Relaxed point defects in CoSc2O4 (P4122)

Each is one defect in a periodic cell, named by the atoms that it adds and removes. Nearby atoms may have rearranged, and its site needn't be the most stable one. Unless it was free, the lattice is the bulk crystal's, which may come from another functional.

One O vacancy (Co16O63Sc32, net moment 48 μB), relaxed in r2SCAN+U:
111
Lattice="6.1733 6.1733 -8.724 6.1733 -6.1733 -8.724 -6.1733 -6.1733 -8.724" pbc="T T T"
Co 4.682 -6.172 -23.999
Sc 7.71 -4.616 -22.894
O 4.625 -6.241 -21.87
Sc 3.088 -7.646 -21.802
Sc 4.609 -4.622 -20.712
O 2.996 -7.746 -19.703
O 6.233 -4.602 -19.567
Sc 7.652 -3.081 -19.627
O 2.975 -4.611 -19.547
Sc 4.622 -1.562 -18.535
O 1.576 -9.354 -17.523
O 1.548 -6.106 -17.505
Co 6.171 -4.683 -17.456
O 1.572 -3.183 -17.527
O 7.747 -3.182 -17.528
O 4.616 -6.116 -17.37
Sc 3.087 -4.703 -17.425
O 4.612 -3.198 -17.368
Sc 1.563 -7.722 -16.352
Sc 1.559 -1.554 -16.357
Sc 7.729 -1.549 -16.355
O -0.079 -10.795 -15.328
Sc -1.48 -9.259 -15.263
Co 4.84 -6.289 -15.254
Co -1.487 -6.168 -15.275
O -0.07 -4.621 -15.325
O 3.179 -4.592 -15.344
O 6.111 -4.63 -15.329
Sc -1.474 -3.085 -15.261
Sc 4.688 -3.108 -15.256
Co 4.686 -0.006 -15.278
O -0.06 -7.741 -15.204
O 3.214 -7.745 -15.192
O -0.057 -1.566 -15.203
O 3.197 -1.564 -15.188
O 6.113 -1.573 -15.204
O 9.367 -1.561 -15.188
Sc 1.557 -4.611 -14.178
Sc 7.727 -4.614 -14.175
Sc 7.718 1.567 -14.176
O -1.575 -9.162 -13.165
O -1.574 -2.988 -13.163
O 4.601 -2.984 -13.16
Sc -3.079 -7.651 -13.071
Co 0.002 -7.658 -13.095
Sc 3.094 -7.631 -13.084
O -1.552 -6.241 -13.147
O 4.619 -6.225 -13.135
Co -0.001 -1.485 -13.093
Sc 3.091 -1.472 -13.081
Co 6.174 -1.484 -13.095
O 4.625 -0.061 -13.15
O 1.573 -9.147 -13.012
O 1.568 -6.23 -13.023
O 1.565 -2.973 -13.004
O 7.739 -2.977 -13.006
O 1.567 -0.057 -13.02
O 7.742 -0.053 -13.025
Sc -1.558 -4.619 -11.993
Sc 4.611 -4.611 -11.984
Sc 4.618 1.559 -11.996
O -3.183 -7.748 -10.982
O 0.07 -7.719 -10.965
O 2.992 -7.746 -10.987
O 2.991 -1.569 -10.983
O 0.07 -1.543 -10.96
O 6.244 -1.545 -10.964
Co 1.485 -6.17 -10.911
Sc 1.475 -3.077 -10.899
Sc 7.65 -3.08 -10.898
Co 1.487 0.003 -10.913
Co 7.665 0.004 -10.912
Sc 7.633 3.098 -10.904
O -3.199 -4.611 -10.83
O 0.056 -4.596 -10.835
O 2.969 -4.603 -10.82
O 6.232 -4.598 -10.839
O 2.979 1.565 -10.828
O 6.228 1.567 -10.842
Sc -1.547 -1.556 -9.799
Sc 4.622 -1.552 -9.81
Sc 4.63 4.62 -9.82
O -4.63 -6.105 -8.787
O 1.542 -6.094 -8.778
O 1.57 -3.16 -8.789
O 1.551 0.064 -8.774
O -1.573 -6.117 -8.659
O 4.599 -6.11 -8.661
Sc -3.097 -4.705 -8.728
Co -0.005 -4.68 -8.729
Sc 3.083 -4.694 -8.714
Co 6.171 -4.684 -8.733
O 4.605 0.063 -8.657
Sc 3.09 1.484 -8.719
Co 6.176 1.49 -8.73
O -1.567 -3.199 -8.636
O 4.608 -3.193 -8.646
O 4.609 2.981 -8.647
Sc 1.562 -1.542 -7.636
O -3.004 -4.606 -6.62
O -0.077 -4.605 -6.605
O 3.179 -4.595 -6.62
O 3.184 1.578 -6.621
Sc -1.52 -3.112 -6.529
O 3.178 -1.561 -6.468
O -1.553 -2.981 -4.455
Co -0.001 -1.468 -4.505
O 1.562 -2.971 -4.29
O 1.562 -0.065 -4.306
O 0.067 -1.549 -2.246
Co 1.468 -0.007 -2.2
